Relaxed structures from a DFT study of an N vacancy near the interface of Si4O5N2 on Si(001)

They can include metastable forms and reference structures, such as a clean host or a free molecule. Learned potentials proposed many of the starting structures, and made any amorphous part.

A periodic cell (H12N43O108Si308, net moment 1 μB), relaxed in HSE06:
471
Lattice="11.5491 11.5491 0 -11.5491 11.5491 0 -0.5436 -0.5228 28.8671" pbc="T T T"
O -0.637 18.869 0.044
O -0.626 7.282 0.162
O -11.141 11.339 0.317
O -8.236 11.31 0.347
O 0.402 11.348 0.327
O 3.317 11.321 0.347
Si -1.239 11.417 0.517
Si 10.313 11.389 0.48
Si 2.216 3.565 0.642
Si -2.232 3.823 0.583
O 5.188 6.031 0.606
Si -6.595 11.249 0.636
Si 4.958 11.245 0.632
Si -2.229 15.372 0.564
O 5.156 17.577 0.614
Si -6.971 7.537 0.675
Si 4.591 7.531 0.675
Si 2.218 15.1 0.663
Si 5.217 14.829 0.839
Si -6.343 14.851 0.816
Si -2.062 18.979 0.914
Si -2.065 7.439 1.003
Si 2.29 7.578 1.039
Si 2.28 19.129 1.043
Si -9.694 11.344 1.135
Si 1.857 11.347 1.136
Si -1.977 13.332 1.828
Si 9.574 13.314 1.807
O -5.986 8.074 1.854
O 5.553 8.069 1.872
Si -1.989 21.097 1.934
Si 1.807 5.516 2.036
Si -1.985 9.57 1.971
Si -6.058 16.789 2.049
Si 1.809 17.063 2.04
Si -6.056 13.019 2.127
Si 5.499 13 2.147
Si 5.481 16.785 2.052
Si -2.163 5.509 2.234
Si -9.696 13.379 2.226
Si 1.852 13.372 2.245
Si -2.144 17.073 2.195
Si -6.007 9.662 2.302
Si 5.54 9.662 2.303
Si 1.829 9.418 2.393
Si 1.824 20.968 2.397
Si -3.961 13.268 3.266
Si 7.598 13.26 3.266
Si -0.183 1.85 3.406
Si -4.148 5.601 3.429
Si -0.138 5.551 3.435
Si -3.923 9.647 3.398
Si 7.632 9.642 3.383
Si -0.184 13.404 3.422
Si -0.138 17.103 3.429
Si -4.128 17.154 3.409
Si 3.662 5.557 3.513
Si -0.201 9.449 3.524
Si 3.659 17.104 3.52
Si -0.213 20.991 3.509
Si -7.841 13.274 3.629
Si 3.71 13.269 3.641
Si -7.852 9.562 3.752
Si 3.696 9.567 3.754
Si -4.045 7.607 4.715
Si 7.51 7.606 4.705
Si -4.04 15.199 4.732
Si 7.504 15.19 4.739
Si -0.187 7.492 4.82
Si -0.179 11.444 4.791
Si 11.366 11.438 4.778
Si -3.964 11.482 4.822
Si 7.593 11.472 4.817
Si -0.188 19.041 4.816
Si -0.168 3.692 4.86
Si 3.704 7.51 4.881
Si -7.843 15.231 4.92
Si -0.167 15.25 4.866
Si 3.706 15.23 4.926
Si 3.703 19.058 4.884
Si -7.901 11.45 5.054
Si 3.647 11.447 5.065
Si -2.137 7.528 6.142
Si -2.136 19.077 6.14
Si -2.131 3.693 6.166
Si 1.75 3.676 6.238
Si 1.741 7.53 6.193
Si -5.905 7.553 6.193
Si 5.649 7.552 6.185
Si -5.888 11.425 6.226
Si -2.07 11.442 6.195
Si 5.667 11.421 6.224
Si 9.483 11.437 6.192
Si -5.896 15.22 6.215
Si -2.131 15.246 6.167
Si 1.751 15.229 6.243
Si 5.651 15.216 6.223
Si 1.739 19.08 6.192
Si -9.879 11.43 6.25
Si 1.671 11.433 6.263
Si -2.129 5.624 7.542
Si -2.106 9.477 7.511
Si 1.713 9.472 7.541
Si 9.449 9.475 7.512
Si -2.128 17.175 7.544
Si 1.713 21.023 7.539
Si 1.723 1.774 7.614
Si -5.9 5.623 7.558
Si 1.747 5.623 7.58
Si -5.932 9.481 7.558
Si 5.624 9.478 7.554
Si -5.921 13.315 7.596
Si -2.095 13.34 7.573
Si 1.726 13.327 7.622
Si 5.629 13.311 7.6
Si 9.452 13.334 7.572
Si -5.897 17.173 7.554
Si 1.746 17.175 7.584
Si -0.196 5.63 8.923
Si 3.701 5.63 8.915
Si -7.9 9.496 8.879
Si -4.011 9.489 8.914
Si -0.193 9.489 8.902
Si 3.655 9.494 8.873
Si 7.543 9.487 8.913
Si -7.87 13.297 8.924
Si -4.012 13.307 8.947
Si 3.682 13.299 8.931
Si 7.537 13.304 8.95
Si -0.195 17.181 8.93
Si 3.698 17.18 8.922
Si -0.189 21.033 8.906
Si -0.189 1.771 8.957
Si -4.015 5.628 8.951
Si -0.188 13.333 8.96
Si -4.013 17.178 8.951
Si -0.179 -0.166 10.317
Si -4.032 3.681 10.278
Si -0.183 3.69 10.285
Si -7.895 7.595 10.26
Si -4.024 7.581 10.282
Si -0.181 7.589 10.265
Si 3.662 7.594 10.254
Si 7.533 7.581 10.284
Si -7.892 11.38 10.297
Si -4.028 11.389 10.324
Si -0.182 11.393 10.309
Si 3.667 11.375 10.294
Si 7.527 11.385 10.327
Si -7.864 15.224 10.26
Si -4.025 15.231 10.278
Si -0.177 15.247 10.299
Si 3.68 15.227 10.27
Si -0.177 19.136 10.276
Si -2.116 3.644 11.613
Si 1.76 3.65 11.619
Si -2.092 7.611 11.625
Si 1.74 7.563 11.64
Si -5.974 7.66 11.613
Si 5.585 7.658 11.613
Si -5.948 15.233 11.628
Si -2.112 15.198 11.622
Si 1.763 15.218 11.646
Si 5.594 15.232 11.634
Si -2.087 19.159 11.635
Si -9.795 11.369 11.697
Si -5.983 11.395 11.674
Si -2.098 11.4 11.685
Si 1.756 11.387 11.677
Si 5.575 11.38 11.678
Si 9.455 11.388 11.694
Si 1.74 19.106 11.662
Si -2.077 5.616 12.832
Si 5.544 5.692 12.845
Si -2.066 17.167 12.847
Si 1.732 5.582 12.931
Si -6.026 5.695 12.851
Si -5.98 13.319 13.03
Si 5.563 13.307 13.024
Si 1.739 17.144 12.984
Si -2.111 1.763 13.055
Si 1.739 1.755 13.054
Si -9.765 9.45 13.098
Si -5.943 9.524 13.115
Si -2.109 9.498 13.073
Si 1.788 9.471 13.06
Si 5.63 9.51 13.131
Si 9.442 9.489 13.093
Si -2.113 13.316 13.061
Si 1.742 13.309 13.057
Si -4.042 5.776 14.029
Si -4.027 17.326 14.046
Si -0.223 5.442 14.238
Si 3.667 5.66 14.258
Si -0.232 16.999 14.283
Si 3.682 17.227 14.321
Si -0.19 1.713 14.436
Si -0.159 9.422 14.391
Si -4.066 13.299 14.406
Si -0.189 13.261 14.436
Si 7.481 13.271 14.387
Si -7.885 13.365 14.43
Si 3.665 13.371 14.436
Si -0.171 20.951 14.431
Si -7.848 9.458 14.531
Si 3.694 9.482 14.497
Si -4.003 9.63 14.513
Si 7.569 9.587 14.56
Si -4.23 3.865 15.278
Si -4.194 15.439 15.325
Si -0.139 7.365 15.52
Si -4.027 7.546 15.574
Si -0.149 18.904 15.604
Si -3.967 19.041 15.647
Si 3.59 3.819 15.722
Si -0.279 3.621 15.824
Si 3.683 7.473 15.777
Si -11.75 11.32 15.806
Si -0.197 11.316 15.8
Si -7.836 11.453 15.813
Si 3.716 11.461 15.814
Si -0.28 15.155 15.844
Si 3.593 15.361 15.76
Si -7.819 7.476 15.885
Si -3.949 11.537 16.063
Si 7.607 11.532 16.071
Si -2.496 3.868 16.744
Si -2.078 7.082 16.766
Si -2.474 15.388 16.831
Si -5.954 16.018 16.773
Si 5.612 16.011 16.786
Si -5.767 6.81 16.946
Si 5.691 6.837 16.854
Si 1.678 6.88 16.904
Si -2.031 18.526 16.937
Si 1.688 4.377 17.047
Si -9.822 11.74 17.021
Si 1.727 11.757 17.017
H -9.84 13.239 17.016
H 1.709 13.258 17.003
Si 1.691 18.418 16.956
Si 1.68 15.922 17.078
Si -6.004 11.503 17.319
Si 5.554 11.55 17.318
N -2.27 5.433 17.414
Si -1.886 11.505 17.464
Si 9.667 11.489 17.478
N -2.154 16.881 17.619
O -3.269 2.767 17.765
O -3.299 14.259 17.781
O 1.403 7.85 18.207
O -6.241 10.113 18.218
O 5.333 10.168 18.223
O -5.561 15.497 18.314
O 6.032 15.534 18.333
O 1.37 19.33 18.291
O 5.984 7.208 18.423
N -1.805 7.643 18.401
O -2.091 10.234 18.449
O 9.514 10.177 18.426
N -5.943 12.885 18.438
N 5.616 12.94 18.429
O -1.346 1.096 18.543
O 1.963 3.716 18.533
O -5.252 6.993 18.499
O -1.315 12.652 18.524
Si -4.71 14.146 18.598
Si 6.881 14.177 18.6
O 1.897 15.312 18.594
N -1.87 19.107 18.573
Si -1.863 6.022 18.946
Si -2.07 17.524 19.207
Si -2.172 8.945 19.416
Si -9.743 11.5 19.36
Si 1.819 11.532 19.354
O -0.431 5.47 19.459
Si -2.215 20.495 19.462
O -8.172 8.678 19.617
O 3.407 8.714 19.57
Si -7.157 9.946 19.574
Si 4.395 10.001 19.558
N -8.031 11.446 19.631
N 3.529 11.502 19.611
Si 1.808 8.395 19.667
Si 1.77 19.923 19.735
Si 6.875 7.234 19.765
Si -7.051 12.866 19.8
Si 4.504 12.927 19.795
N 1.015 1.501 19.936
Si -4.413 7.086 19.886
Si -0.708 1.329 20.036
Si 1.898 3.052 20.015
N -3.757 8.692 20.023
N 7.708 8.744 19.97
N 1.176 10.008 20.028
Si -0.699 12.849 20.031
N 1.017 13.058 19.956
N -3.579 17.442 20.003
N -3.067 5.949 20.133
N -10.415 9.996 20.05
O -4.221 13.908 20.116
O 7.382 13.908 20.103
Si 1.865 14.633 20.072
O -0.823 17.102 20.139
N -8.096 14.081 20.567
N 3.438 14.117 20.59
O 1.355 7.124 20.658
O -1.17 9.02 20.742
Si 0.44 5.729 20.807
O -6.148 9.724 20.815
O 5.365 9.799 20.832
O -4.014 11.279 20.848
O 7.533 11.302 20.833
O 1.296 18.706 20.773
O -1.25 20.615 20.81
O -1.425 2.508 20.894
H -5.415 6.858 20.93
H 5.888 7.107 20.852
O -0.944 11.525 20.912
O 10.583 11.564 20.925
O -1.44 14.003 20.885
O 1.313 4.317 20.953
O 1.265 15.875 21.037
Si -4.547 9.765 21.082
Si 6.967 9.808 21.072
Si -0.095 10.183 21.173
Si -4.55 12.764 21.245
Si 7.018 12.791 21.238
Si 0.41 17.324 21.181
Si -0.137 21.761 21.196
N -6.226 12.707 21.349
N 5.339 12.77 21.336
Si -3.892 16.84 21.584
Si -2.527 5.674 21.737
N -0.792 5.907 22.03
H -8.707 12.109 22.096
H 2.881 12.097 22.093
Si -7.708 13.178 22.076
Si 3.852 13.194 22.082
O -2.793 15.774 22.107
O -2.894 4.183 22.236
Si -2.311 14.242 22.242
Si -2.3 2.687 22.271
O -3.616 13.287 22.456
O 7.961 13.259 22.462
O -3.686 18.174 22.508
O -3.453 6.713 22.563
O -4.251 9.279 22.611
O 7.289 9.284 22.578
O 0.559 10.342 22.661
O -11.017 10.405 22.67
O 5.528 7.526 23.335
Si -4.327 7.827 23.327
Si 7.124 7.831 23.274
O -5.91 7.43 23.38
Si -0.425 17.708 23.547
O -1.379 2.418 23.561
O -7.601 13.605 23.645
O -1.433 14.023 23.569
H 1.321 4.825 23.709
Si -0.583 6.191 23.721
O 3.949 13.6 23.658
H 1.628 16.638 23.713
O -0.667 19.319 23.856
O -0.749 7.772 24.079
Si -10.522 10.896 24.162
Si 1.005 10.891 24.151
H -4.457 4.381 24.346
N 0.861 5.487 24.317
H -4.412 15.785 24.345
N 0.922 16.983 24.349
O -1.811 17.158 24.271
O -8.316 8.058 24.357
O 3.185 8.094 24.375
O -9.018 11.491 24.368
O 2.501 11.502 24.377
O -1.896 5.563 24.455
O 0.082 0.558 24.649
O 0.022 12.102 24.554
Si -6.831 7.5 24.709
Si 4.669 7.525 24.696
N -3.749 19.282 24.843
Si -1.059 1.651 24.944
N -3.723 7.757 24.929
Si -7.957 12.6 24.916
Si 3.587 12.591 24.924
Si -1.078 13.215 24.922
N -4.398 16.486 25.069
N 0.898 21.015 25.09
N -4.42 4.952 25.177
N 0.872 9.508 25.152
Si -3.105 17.629 25.155
Si -0.628 20.265 25.191
O 4.636 6.013 25.32
Si -3.159 6.1 25.318
O -6.919 6.011 25.381
Si -0.646 8.767 25.36
O 9.79 9.864 25.358
O -6.63 11.828 25.429
O 4.913 11.804 25.425
O -1.771 9.912 25.463
Si -9.345 8.486 25.56
Si 2.177 8.513 25.588
O 9.224 12.422 25.584
O -2.345 12.463 25.597
N -6.173 8.613 25.842
N 5.368 8.608 25.833
O -0.584 2.774 25.993
Si 1.352 5.557 25.971
Si 7.058 8.807 25.995
N 7.279 10.529 26.01
N -4.28 10.554 26.047
O -0.532 14.289 25.984
Si 1.386 17.089 25.999
Si -4.494 8.833 26.052
O -8.503 13.52 26.127
O 3.058 13.505 26.148
Si -5.77 16.676 26.092
Si -5.791 5.134 26.181
Si 8.923 10.961 26.209
O 1.803 7.082 26.253
Si -2.653 11.021 26.263
O 1.861 18.615 26.27
O 2.496 4.488 26.382
O 2.523 16.029 26.443
O -0.646 19.371 26.528
Si 5.941 11.449 26.649
O -0.658 7.911 26.726
O -8.589 9.388 26.654
O 2.96 9.373 26.695
Si -5.623 11.469 26.666
N -6.42 15.222 26.759
N 5.128 15.211 26.81
N -2.653 17.665 26.806
N -2.67 6.165 26.941
N 0.005 5.248 27.002
Si 3.434 14.831 27.036
Si -8.122 14.857 26.998
N 0.023 16.765 26.99
Si -7.102 9.103 27.188
Si 4.461 9.093 27.194
O -5.067 12.846 27.313
O 6.494 12.827 27.3
Si -0.375 15.132 27.344
O -5.226 17.558 27.348
Si -1.083 18.027 27.319
Si -0.394 3.611 27.352
O -5.238 6.025 27.432
Si -1.082 6.508 27.426
O 7.504 8.339 27.487
O -4.093 8.377 27.564
O 9.27 10.945 27.799
Si -3.874 18.296 27.841
N -6.454 10.54 27.891
N 5.114 10.529 27.891
O -2.317 11.027 27.853
Si -5.459 14.311 27.919
Si 6.1 14.279 27.936
Si -3.909 6.794 27.951
O 0.741 2.84 28.192
O -7.186 7.903 28.248
O 4.398 7.889 28.249
O 0.745 14.373 28.213
O -1.642 15.115 28.314
O -1.634 3.602 28.354
O -4.091 3.407 28.486
O -4.1 14.977 28.481
H 1.22 7.291 28.554
H 1.211 18.84 28.557
N 3.214 14.526 28.748
N -8.34 14.564 28.715

A periodic cell (H12N43O108Si308, charge -1), relaxed in HSE06:
471
Lattice="11.5491 11.5491 0 -11.5491 11.5491 0 -0.5436 -0.5228 28.8671" pbc="T T T"
O -0.682 7.281 0.156
O -0.69 18.836 0.174
O -11.18 11.353 0.333
O 0.364 11.356 0.334
O -8.281 11.314 0.354
O 3.276 11.325 0.38
Si -1.278 11.431 0.518
Si 10.276 11.408 0.502
Si -2.303 3.829 0.557
O 5.088 6.039 0.633
Si -6.639 11.25 0.637
Si -2.294 15.387 0.57
O 5.099 17.593 0.595
Si 2.141 3.563 0.689
Si -7.025 7.554 0.66
Si 4.525 7.553 0.711
Si 4.918 11.275 0.664
Si 2.148 15.128 0.663
Si -6.428 14.835 0.844
Si 5.107 14.854 0.802
Si -2.118 7.448 1.001
Si -2.114 19.007 1.038
Si 2.231 7.587 1.076
Si 2.232 19.138 1.058
Si -9.733 11.35 1.151
Si 1.812 11.358 1.156
O -6.014 8.082 1.823
Si -2.008 13.345 1.832
Si 9.534 13.332 1.812
O 5.534 8.082 1.874
Si -2.017 9.578 1.97
Si 9.541 9.585 1.99
Si 5.425 16.793 2.03
Si 1.767 5.52 2.069
Si -6.094 13.008 2.144
Si 5.451 13.044 2.139
Si -6.124 16.784 2.06
Si 1.77 17.074 2.058
Si -2.192 5.509 2.219
Si 1.819 13.39 2.249
Si -2.191 17.058 2.236
Si 1.815 1.825 2.261
Si -6.034 9.663 2.292
Si 5.519 9.673 2.316
Si 1.79 9.433 2.418
Si 1.794 20.975 2.413
Si -3.989 13.266 3.272
Si 7.56 13.271 3.264
Si -0.223 1.852 3.422
Si -4.185 5.59 3.408
Si -0.18 5.55 3.445
Si -3.952 9.645 3.396
Si 7.603 9.648 3.411
Si -0.212 13.412 3.427
Si -4.182 17.139 3.426
Si -0.171 17.099 3.447
Si 3.624 5.555 3.541
Si -0.24 9.454 3.535
Si 3.63 17.109 3.524
Si -0.228 21.004 3.544
Si 3.677 13.277 3.648
Si -7.87 13.267 3.651
Si -7.871 9.562 3.753
Si 3.673 9.568 3.763
Si -4.065 7.596 4.702
Si 7.492 7.597 4.713
Si -4.066 15.189 4.749
Si 7.486 15.193 4.74
Si -0.211 7.491 4.823
Si -0.199 11.449 4.794
Si 11.351 11.448 4.801
Si -3.98 11.477 4.824
Si 7.57 11.485 4.827
Si -0.202 19.039 4.826
Si -0.188 3.692 4.872
Si 3.688 7.513 4.892
Si -7.86 15.225 4.938
Si -0.183 15.246 4.88
Si 3.693 15.233 4.931
Si 3.689 19.059 4.886
Si -7.914 11.441 5.068
Si 3.635 11.451 5.068
Si -2.157 7.521 6.139
Si -2.146 19.067 6.143
Si -2.146 3.689 6.174
Si 1.735 3.67 6.248
Si -5.915 7.545 6.189
Si 1.724 7.525 6.193
Si 5.638 7.546 6.192
Si -5.897 11.418 6.233
Si -2.083 11.439 6.197
Si 5.654 11.421 6.233
Si 9.467 11.438 6.202
Si -5.912 15.208 6.233
Si -2.146 15.238 6.177
Si 1.742 15.227 6.249
Si 5.641 15.21 6.227
Si 1.731 19.077 6.197
Si -9.888 11.428 6.266
Si 1.659 11.43 6.26
Si -2.13 5.621 7.544
Si -2.107 9.47 7.505
Si 1.711 9.466 7.535
Si 9.456 9.466 7.509
Si -2.123 17.169 7.549
Si 1.715 21.017 7.545
Si 1.726 1.769 7.628
Si 1.745 5.619 7.582
Si -5.933 9.47 7.556
Si 5.627 9.472 7.556
Si -5.924 13.303 7.61
Si -2.1 13.33 7.583
Si 1.726 13.321 7.62
Si 5.635 13.305 7.608
Si 9.458 13.332 7.584
Si -5.895 17.167 7.56
Si 1.751 17.172 7.587
Si 5.65 17.167 7.558
Si -4.011 5.62 8.949
Si -0.192 5.621 8.926
Si 3.703 5.621 8.915
Si -7.894 9.487 8.883
Si -4.008 9.478 8.903
Si -0.189 9.473 8.894
Si 3.657 9.482 8.864
Si 7.558 9.469 8.904
Si -7.868 13.284 8.939
Si 3.686 13.291 8.926
Si -0.183 17.176 8.931
Si 3.705 17.176 8.924
Si -0.181 21.024 8.909
Si -0.179 1.763 8.973
Si -4.013 13.293 8.958
Si -0.183 13.32 8.961
Si 7.55 13.29 8.957
Si -4.005 17.169 8.952
Si 3.677 7.584 10.249
Si -4.01 3.672 10.274
Si -0.159 3.687 10.295
Si -7.876 7.589 10.266
Si -4.005 7.576 10.272
Si -0.162 7.578 10.267
Si 7.559 7.57 10.282
Si -11.697 11.369 10.328
Si -7.88 11.364 10.31
Si -4.03 11.365 10.324
Si -0.167 11.371 10.3
Si 3.682 11.362 10.278
Si 7.572 11.355 10.319
Si -7.85 15.217 10.263
Si -4.007 15.223 10.277
Si -0.153 15.239 10.292
Si 3.698 15.217 10.262
Si -0.147 19.13 10.279
Si -2.093 3.633 11.614
Si 1.788 3.646 11.636
Si 1.765 7.544 11.643
Si -2.074 7.595 11.617
Si 5.607 7.644 11.597
Si -5.942 7.665 11.606
Si 5.612 11.35 11.631
Si -5.93 15.227 11.622
Si -2.085 15.193 11.611
Si 1.79 15.2 11.637
Si 5.618 15.228 11.62
Si -2.056 19.146 11.631
Si -9.769 11.345 11.724
Si -5.975 11.367 11.692
Si -2.09 11.37 11.662
Si 1.777 11.358 11.666
Si 9.498 11.358 11.706
Si 1.768 19.099 11.675
Si -2.041 5.605 12.832
Si -5.984 5.7 12.827
Si 5.571 5.685 12.838
Si -2.018 17.159 12.843
Si -2.067 1.747 13.048
Si 1.781 5.576 12.959
Si -5.952 13.311 13.016
Si -2.081 13.29 13.014
Si 1.771 13.278 13.035
Si 5.625 13.27 12.959
Si 1.786 17.123 12.974
Si -9.717 9.429 13.139
Si 1.823 9.444 13.062
Si -2.098 9.478 13.062
Si 5.664 9.499 13.098
Si -9.773 13.296 13.063
Si -2.026 21.004 13.113
Si -5.939 9.498 13.152
Si -4.007 5.773 14.021
Si -3.993 17.331 14.018
Si -0.188 5.426 14.243
Si 3.728 5.659 14.295
Si 3.744 13.285 14.347
Si -0.176 16.972 14.269
Si 3.74 17.226 14.291
Si -0.152 1.696 14.442
Si -0.143 9.385 14.366
Si -0.175 13.207 14.395
Si -4.02 13.306 14.362
Si 7.518 13.266 14.356
Si -7.838 13.355 14.43
Si 3.749 9.435 14.491
Si -3.978 9.627 14.521
Si 7.61 9.6 14.508
Si -0.097 20.871 14.498
Si -7.822 9.379 14.618
Si -4.161 3.854 15.264
Si -4.137 15.438 15.289
Si -0.111 7.349 15.52
Si -4.012 7.535 15.576
Si 3.736 15.28 15.58
Si -3.956 19.073 15.588
Si 3.664 3.805 15.744
Si -0.029 18.796 15.681
Si -0.223 3.61 15.834
Si 3.767 7.465 15.842
Si -11.676 11.297 15.81
Si -0.162 11.266 15.767
Si -7.768 11.447 15.814
Si 3.786 11.414 15.775
Si -0.22 15.099 15.776
Si -7.877 7.35 15.993
Si 7.674 11.525 16.023
Si -3.881 11.581 16.032
Si -2.44 3.864 16.745
Si -2.058 7.079 16.762
Si -2.395 15.422 16.767
Si 1.841 15.797 16.818
Si -5.864 16.023 16.777
Si 5.665 15.964 16.753
Si -2.018 18.582 16.821
Si -5.757 6.773 16.938
Si 5.817 6.821 16.918
Si 1.719 6.883 16.897
H 1.713 13.149 16.894
H -9.78 13.317 16.9
Si 1.752 4.394 17.045
Si 1.782 11.663 16.953
Si -9.75 11.817 16.992
Si 5.635 11.465 17.272
Si -5.911 11.62 17.294
Si 1.663 18.231 17.284
N -2.243 5.432 17.422
Si -1.826 11.526 17.444
Si 9.733 11.536 17.455
N -2.193 16.949 17.525
O -3.19 14.293 17.735
O -3.206 2.754 17.762
O 1.475 19.833 17.983
O 1.413 7.822 18.218
O 5.402 10.065 18.162
O -6.049 10.257 18.233
O 2.236 14.949 18.204
O 6.052 15.444 18.297
O -5.408 15.583 18.329
N -1.805 7.658 18.396
O -2.073 10.263 18.433
O 9.482 10.261 18.421
N 5.73 12.829 18.402
N -5.857 13.012 18.404
N -1.776 19.193 18.438
O -1.258 1.138 18.523
O -5.223 6.982 18.487
O 6.321 7.027 18.471
O -1.237 12.671 18.493
O 2.041 3.808 18.56
Si 6.939 14.116 18.578
Si -4.577 14.211 18.583
Si -1.86 6.04 18.952
Si -1.839 17.596 19.064
Si 1.897 11.485 19.295
Si -9.645 11.662 19.323
Si -2.159 8.975 19.399
Si -2.133 20.53 19.402
O -0.429 5.494 19.48
O 3.456 8.642 19.542
O -8.032 8.862 19.463
Si 4.468 9.912 19.506
Si -7.033 10.113 19.531
N 3.611 11.414 19.549
Si 1.903 20.184 19.491
N -7.924 11.603 19.57
Si 1.139 17.417 19.628
Si 1.844 8.377 19.666
Si 4.618 12.809 19.754
Si -6.952 13.014 19.78
Si 2.105 14.558 19.767
O -0.477 17.104 19.759
N 1.073 1.609 19.932
Si -4.407 7.124 19.878
N 1.137 13.045 19.856
Si -4.418 18.689 19.872
Si -0.648 1.394 20.024
Si 1.954 3.139 20.038
N -3.742 8.729 20.02
N 7.834 8.72 20.014
N 1.238 9.992 20.026
N -10.294 10.181 20.005
Si -0.585 12.891 19.985
N -3.07 5.977 20.137
O -4.067 13.919 20.078
O 7.419 13.854 20.093
N -3.095 17.573 20.211
O 1.67 16.019 20.408
O 1.529 18.858 20.408
N 3.585 14.028 20.478
N -8.041 14.167 20.596
O 1.358 7.145 20.685
O -1.151 9.062 20.719
O -1.109 20.668 20.695
Si 0.434 5.762 20.828
O 5.442 9.722 20.777
O -6.102 9.853 20.828
O -1.395 2.553 20.89
H -5.414 6.92 20.922
H 6.084 6.976 20.883
O 7.617 11.249 20.882
O -3.929 11.318 20.896
O -0.842 11.571 20.872
O 10.661 11.633 20.925
O -1.302 14.053 20.862
O 1.335 4.374 20.986
Si -4.503 9.815 21.092
Si 7.034 9.757 21.084
Si -0.051 10.201 21.147
Si -0.043 21.826 21.118
Si 7.073 12.738 21.241
Si -4.438 12.829 21.237
N 5.4 12.65 21.332
N -6.123 12.843 21.33
Si -2.546 5.686 21.739
Si -2.627 17.369 21.845
N -0.812 5.925 22.041
H -8.567 12.066 22.046
H 2.896 12.066 22.014
Si 3.898 13.136 22.009
Si -7.637 13.2 22.065
O -2.898 4.189 22.233
Si -2.165 14.283 22.233
O -2.626 15.814 22.229
Si -2.281 2.702 22.264
O -1.213 18.062 22.334
O -3.498 13.361 22.435
O 7.996 13.255 22.458
O -3.488 6.706 22.578
O 7.271 9.226 22.611
O -4.238 9.289 22.615
O -10.991 10.358 22.627
O 0.552 10.341 22.66
O -3.822 18.091 22.661
Si -4.358 7.838 23.321
O -5.95 7.47 23.364
O 5.449 7.526 23.409
Si 7.045 7.812 23.362
O -1.299 13.967 23.547
O -1.374 2.429 23.568
O 3.948 13.564 23.588
H 1.383 17.306 23.591
H 1.317 4.898 23.71
Si -0.629 6.205 23.732
O -7.634 13.587 23.652
Si -0.801 18.126 23.92
O -0.823 7.788 24.07
Si -10.579 10.831 24.138
Si 0.99 10.868 24.155
H -4.509 4.388 24.341
N 0.814 5.508 24.339
O -8.379 8.045 24.345
O 2.491 11.478 24.346
N 0.674 17.289 24.315
O 3.106 8.1 24.42
O -9.087 11.461 24.374
H -4.58 15.97 24.395
O -1.937 5.57 24.473
O 0.006 0.481 24.615
O 0.025 12.057 24.64
O -1.986 17.239 24.602
Si -6.88 7.523 24.687
Si 4.587 7.548 24.765
Si -1.08 1.622 24.935
N -3.78 7.764 24.934
Si -8.022 12.579 24.91
Si 3.557 12.596 24.873
Si -1.066 13.196 24.935
N 7.679 7.769 24.962
N 0.792 20.909 25.02
N -4.473 4.957 25.173
N 0.814 9.491 25.157
N -4.527 16.507 25.247
Si -3.215 6.108 25.317
Si -0.754 20.166 25.255
O -6.969 6.033 25.352
O 4.529 6.057 25.436
Si -0.711 8.769 25.357
O 9.721 9.839 25.417
O -6.689 11.816 25.425
O 4.872 11.826 25.425
Si -3.306 17.687 25.402
O -1.834 9.912 25.473
Si 2.133 20.007 25.548
Si 2.099 8.503 25.635
O 9.19 12.421 25.59
O -2.368 12.471 25.584
N -6.235 8.636 25.831
N 5.265 8.661 25.883
O -0.547 2.716 25.99
Si 1.286 5.55 25.996
O -0.559 14.295 25.991
Si 1.246 17.143 25.953
Si -4.553 8.848 26.052
Si 6.946 8.857 26.091
N -4.33 10.571 26.054
N 7.217 10.563 26.059
O -8.563 13.5 26.129
O 3.002 13.527 26.076
Si -5.853 5.158 26.162
Si 8.872 10.968 26.236
Si -5.901 16.717 26.235
O 1.751 7.068 26.309
Si -2.699 11.039 26.263
O 2.364 16.012 26.318
O 1.844 18.607 26.317
O 2.406 4.458 26.411
O -8.667 9.412 26.61
O -0.715 7.895 26.712
O 2.852 9.392 26.742
Si -5.68 11.48 26.664
Si 5.876 11.491 26.669
O -0.696 19.427 26.71
N -6.526 15.235 26.834
N 5.033 15.25 26.785
N -2.739 6.17 26.945
N -0.074 5.229 27.003
Si -8.213 14.828 27.028
Si 3.328 14.867 26.964
N -0.091 16.797 26.987
N -2.789 17.759 27.014
Si -7.184 9.127 27.165
Si 4.358 9.143 27.238
Si -0.461 3.584 27.343
O -5.135 12.863 27.312
O 6.426 12.877 27.302
Si -0.465 15.156 27.342
O -5.305 6.046 27.418
Si -1.149 6.499 27.422
Si -1.174 18.056 27.437
O -5.339 17.603 27.485
O -4.158 8.391 27.565
O 7.336 8.41 27.61
O 9.219 10.968 27.828
Si -3.975 6.807 27.95
N -6.522 10.552 27.883
N 5.034 10.58 27.909
O -2.358 11.049 27.854
Si 6 14.324 27.928
Si -5.545 14.306 27.957
Si -4.018 18.384 28.023
O -1.775 3.543 28.244
O -7.276 7.929 28.23
O 0.629 2.85 28.268
O 4.303 7.939 28.297
O 0.617 14.405 28.262
O -1.771 15.131 28.259
O -4.214 3.451 28.538
O -4.205 14.983 28.55
H 1.164 7.288 28.587
H 1.15 18.845 28.577
N -8.43 14.529 28.742
N 3.113 14.565 28.689
